Relaxed structures: Im-3m Na(110) on Cmcm HfSi2(021)

12 cells of Na(110) on 5 of HfSi2(021), with [001] along [1-12]; the film is strained by +0.6% and −0.7% in the plane and +0.3% along its normal. The learned potential PET-MAD placed the film on the substrate, for up to three pairs of terminations. DFT then relaxed up to 6 Å on each side of the interface, with the rest of the substrate held and the rest of the film rigid, and the same atoms of each slab alone.

The interface (Hf40Na48Si80), relaxed in r2SCAN+rVV10:
168
Lattice="-1.8248 8.1304 0 -18.2475 0 0 0 0 38.4" pbc="T T F"
Si -16.418 4.949 7.699
Si -12.769 4.949 7.699
Si -9.119 4.949 7.699
Si -5.47 4.949 7.699
Si -1.82 4.949 7.699
Si -16.42 1.181 8.136
Si -12.771 1.181 8.136
Si -9.121 1.181 8.136
Si -5.472 1.181 8.136
Si -1.822 1.181 8.136
Hf -18.245 6.688 8.809
Hf -14.596 6.688 8.809
Hf -10.946 6.688 8.809
Hf -7.297 6.688 8.809
Hf -3.647 6.688 8.809
Hf -18.248 3.204 8.979
Hf -14.598 3.204 8.979
Hf -10.949 3.204 8.979
Hf -7.299 3.204 8.979
Hf -3.65 3.204 8.979
Si -18.245 0.478 9.637
Si -14.596 0.478 9.637
Si -10.946 0.478 9.637
Si -7.297 0.478 9.637
Si -3.647 0.478 9.637
Si -16.422 5.131 10.023
Si -12.772 5.131 10.023
Si -9.123 5.131 10.023
Si -5.473 5.131 10.023
Si -1.824 5.131 10.023
Si -16.423 2.928 10.943
Si -12.774 2.928 10.943
Si -9.124 2.928 10.943
Si -5.475 2.928 10.943
Si -1.825 2.928 10.943
Si -18.247 7.724 11.364
Si -14.597 7.724 11.364
Si -10.948 7.724 11.364
Si -7.298 7.724 11.364
Si -3.649 7.724 11.364
Hf -18.247 5.036 12.012
Hf -14.598 5.036 12.012
Hf -10.948 5.036 12.012
Hf -7.299 5.036 12.012
Hf -3.649 5.036 12.012
Hf -18.248 1.483 12.284
Hf -14.599 1.483 12.284
Hf -10.949 1.483 12.284
Hf -7.3 1.483 12.284
Hf -3.65 1.483 12.284
Si -16.423 6.913 12.947
Si -12.773 6.913 12.947
Si -9.124 6.913 12.947
Si -5.474 6.913 12.947
Si -1.825 6.913 12.947
Si -16.423 3.543 13.294
Si -12.773 3.543 13.294
Si -9.124 3.543 13.294
Si -5.474 3.543 13.294
Si -1.825 3.543 13.294
Si -16.423 1.341 14.226
Si -12.773 1.341 14.226
Si -9.124 1.341 14.226
Si -5.474 1.341 14.226
Si -1.825 1.341 14.226
Si -18.243 6.088 14.592
Si -14.591 6.09 14.596
Si -10.945 6.089 14.605
Si -7.297 6.085 14.607
Si -3.648 6.085 14.597
Hf -18.244 3.389 15.235
Hf -14.59 3.392 15.239
Hf -3.647 3.386 15.246
Hf -10.943 3.391 15.25
Hf -7.294 3.386 15.254
Hf -16.424 7.999 15.528
Hf -12.773 8.002 15.539
Hf -9.127 8.002 15.548
Hf -5.48 7.999 15.539
Hf -1.826 7.997 15.527
Si -16.425 5.285 16.168
Si -12.779 5.286 16.187
Si -9.13 5.286 16.192
Si -5.471 5.282 16.185
Si -1.823 5.28 16.167
Si -16.416 1.939 16.563
Si -12.762 1.936 16.584
Si -9.119 1.933 16.608
Si -5.467 1.926 16.606
Si -1.828 1.932 16.579
Si -18.249 7.896 17.521
Si -14.608 7.881 17.515
Si -10.961 7.883 17.544
Si -7.295 7.877 17.543
Si -3.643 7.877 17.512
Si -18.236 4.413 17.887
Si -14.623 4.416 17.908
Si -10.977 4.414 17.932
Si -7.29 4.419 17.918
Si -3.615 4.4 17.918
Hf -18.232 1.691 18.491
Hf -14.605 1.694 18.506
Hf -10.962 1.688 18.578
Hf -7.288 1.683 18.59
Hf -3.619 1.68 18.577
Hf -16.45 6.347 18.641
Hf -1.812 6.339 18.635
Hf -12.809 6.346 18.673
Hf -9.141 6.349 18.674
Hf -5.452 6.344 18.661
Si -16.461 3.687 19.436
Si -12.848 3.675 19.419
Si -9.139 3.707 19.39
Si -5.458 3.699 19.391
Si -1.769 3.686 19.42
Si -16.438 0.008 19.883
Si -14.665 8.098 19.863
Si -10.966 8.091 19.911
Si -7.259 8.068 19.914
Si -3.553 8.099 19.857
Na -7.218 5.116 21.332
Na -11.099 4.949 21.368
Na -3.502 5.023 21.366
Na -14.697 5.171 21.388
Na -18.23 5.465 21.412
Na -18.495 1.963 21.694
Na -14.572 1.605 21.767
Na -5.362 2.198 21.843
Na -8.987 2.322 21.888
Na -5.194 7.89 22.146
Na -12.961 8.113 22.146
Na -9.156 7.599 22.157
Na -16.038 7.402 24.647
Na -12.007 2.256 24.736
Na -17.594 0.522 24.754
Na -2.751 2.158 24.778
Na -15.409 3.45 24.824
Na -9.408 4.822 24.795
Na -6.179 3.508 24.867
Na -18.638 4.745 24.914
Na -12.748 6.006 24.896
Na -3.719 6.114 24.921
Na -7.078 7.57 25.002
Na -8.688 0.774 25.055
Na -11.469 0.049 27.901
Na -2.345 0.049 27.901
Na -14.814 1.404 27.901
Na -5.69 1.404 27.901
Na -18.159 2.759 27.901
Na -9.036 2.759 27.901
Na -12.381 4.114 27.901
Na -3.257 4.114 27.901
Na -15.726 5.469 27.901
Na -6.603 5.469 27.901
Na -19.072 6.824 27.901
Na -9.948 6.824 27.901
Na -17.703 0.73 30.866
Na -8.579 0.73 30.866
Na -11.925 2.085 30.866
Na -2.801 2.085 30.866
Na -15.27 3.44 30.866
Na -6.146 3.44 30.866
Na -18.615 4.795 30.866
Na -9.492 4.795 30.866
Na -12.837 6.15 30.866
Na -3.713 6.15 30.866
Na -16.182 7.505 30.866
Na -7.058 7.505 30.866

The strained slab of Im-3m Na(110) alone (Na48), relaxed in r2SCAN+rVV10:
48
Lattice="-1.8248 8.1304 0 -18.2475 0 0 0 0 22.4" pbc="T T F"
Na -11.417 0.049 6.692
Na -2.283 0.051 6.686
Na -14.756 1.417 6.68
Na -5.617 1.428 6.669
Na -18.103 2.769 6.684
Na -8.984 2.753 6.678
Na -12.329 4.13 6.684
Na -3.192 4.139 6.692
Na -15.669 5.478 6.689
Na -6.544 5.468 6.669
Na -19.006 6.838 6.673
Na -9.881 6.843 6.677
Na -9.46 4.801 9.646
Na -7.023 7.507 9.645
Na -17.677 0.733 9.653
Na -8.544 0.729 9.658
Na -11.892 2.089 9.656
Na -2.769 2.092 9.653
Na -15.239 3.443 9.658
Na -6.12 3.444 9.664
Na -18.584 4.804 9.658
Na -12.805 6.153 9.664
Na -3.684 6.153 9.667
Na -16.155 7.509 9.656
Na -11.456 0.053 12.654
Na -2.332 0.053 12.654
Na -14.801 1.408 12.654
Na -5.677 1.408 12.654
Na -18.146 2.764 12.654
Na -9.023 2.764 12.654
Na -12.368 4.119 12.654
Na -3.244 4.119 12.654
Na -15.713 5.474 12.654
Na -6.59 5.474 12.654
Na -19.059 6.829 12.654
Na -9.935 6.829 12.654
Na -17.69 0.735 15.619
Na -8.566 0.735 15.619
Na -11.912 2.09 15.619
Na -2.788 2.09 15.619
Na -15.257 3.445 15.619
Na -6.133 3.445 15.619
Na -18.602 4.8 15.619
Na -9.479 4.8 15.619
Na -12.824 6.155 15.619
Na -3.7 6.155 15.619
Na -16.169 7.51 15.619
Na -7.046 7.51 15.619
